Relaxed surfaces of AlIr2O6 (P42/mnm)

Miller indices refer to the conventional cell with roughly a = 4.5 Å, c = 9.1 Å. A slab's termination, or an adsorbate's site, needn't be the most stable one. Unless it was free, the lattice is the bulk crystal's, which may come from another functional.

A (110) slab with O2H added as an adsorbate (Al6HIr12O38), relaxed in RPBE with the first 33 atoms held:
57
Lattice="6.3988 0 0 0 9.2539 0 0 0 23.2462" pbc="T T F"
O 0 3.079 5.93
O 0 6.175 5.93
O 0 0 5.971
Al 0 4.627 7.021
O 1.993 1.463 7.054
O 4.406 1.463 7.054
Ir 0 1.573 7.113
O 1.973 4.627 7.079
O 4.425 4.627 7.079
Ir 0 7.681 7.113
O 1.993 7.791 7.054
O 4.406 7.791 7.054
Ir 3.199 3.051 7.234
Ir 3.199 6.203 7.234
Al 3.199 0 7.322
O 0 0 8.412
O 0 3.134 8.406
O 0 6.12 8.406
O 3.199 0 9.124
O 3.199 3.139 9.149
O 3.199 6.115 9.149
Al 0 0 10.373
O 1.229 1.494 10.373
O 5.169 1.494 10.373
Ir 3.199 1.562 10.373
Ir 0 3.064 10.373
O 1.282 4.627 10.373
Al 3.199 4.627 10.373
O 5.116 4.627 10.373
Ir 0 6.19 10.373
Ir 3.199 7.692 10.373
O 1.229 7.759 10.373
O 5.169 7.759 10.373
O 3.216 3.184 11.583
O 3.202 6.114 11.601
O 3.208 9.23 11.641
O 6.375 3.158 12.323
O 6.388 6.095 12.342
O 6.382 9.203 12.291
O 1.926 1.475 13.353
O 4.447 1.474 13.478
Ir 6.39 1.555 13.534
Ir 3.182 2.994 13.523
Ir 3.197 6.162 13.516
Al 3.18 0.024 13.613
Ir 6.392 7.659 13.627
O 1.961 4.598 13.693
O 4.42 4.586 13.73
Al 6.394 4.601 13.732
O 1.98 7.745 13.664
O 4.404 7.751 13.689
O 0.007 0.013 14.719
O 0.067 3.025 14.785
O 6.396 6.165 14.813
O 3.043 0.661 15.469
O 3.049 2.141 15.559
H 2.122 2.302 15.864

A (110) slab with O2H added as an adsorbate (Al6HIr12O38), relaxed in RPBE with the first 33 atoms held:
57
Lattice="6.3988 0 0 0 9.2539 0 0 0 23.2462" pbc="T T F"
O 0 3.079 5.93
O 0 6.175 5.93
O 0 0 5.971
Al 0 4.627 7.021
O 1.993 1.463 7.054
O 4.406 1.463 7.054
Ir 0 1.573 7.113
O 1.973 4.627 7.079
O 4.425 4.627 7.079
Ir 0 7.681 7.113
O 1.993 7.791 7.054
O 4.406 7.791 7.054
Ir 3.199 3.051 7.234
Ir 3.199 6.203 7.234
Al 3.199 0 7.322
O 0 0 8.412
O 0 3.134 8.406
O 0 6.12 8.406
O 3.199 0 9.124
O 3.199 3.139 9.149
O 3.199 6.115 9.149
Al 0 0 10.373
O 1.229 1.494 10.373
O 5.169 1.494 10.373
Ir 3.199 1.562 10.373
Ir 0 3.064 10.373
O 1.282 4.627 10.373
Al 3.199 4.627 10.373
O 5.116 4.627 10.373
Ir 0 6.19 10.373
Ir 3.199 7.692 10.373
O 1.229 7.759 10.373
O 5.169 7.759 10.373
O 3.198 3.145 11.585
O 3.198 6.109 11.585
O 3.199 0 11.652
O 0.002 0 12.308
O 0.001 3.153 12.331
O 0.001 6.101 12.331
Ir 3.195 3.063 13.492
Ir 3.196 6.191 13.492
Al 3.219 0 13.601
O 1.972 1.49 13.608
O 4.433 1.506 13.59
Ir 0.009 1.588 13.593
Ir 0.009 7.665 13.593
O 4.433 7.747 13.589
O 1.972 7.764 13.609
O 1.962 4.627 13.675
O 4.427 4.627 13.67
Al 6.391 4.627 13.729
O 6.296 -0.001 14.757
O 0.008 3.073 14.8
O 0.008 6.18 14.8
O 3.09 0 15.535
H 5.007 0.018 15.828
O 4.167 0.018 16.4
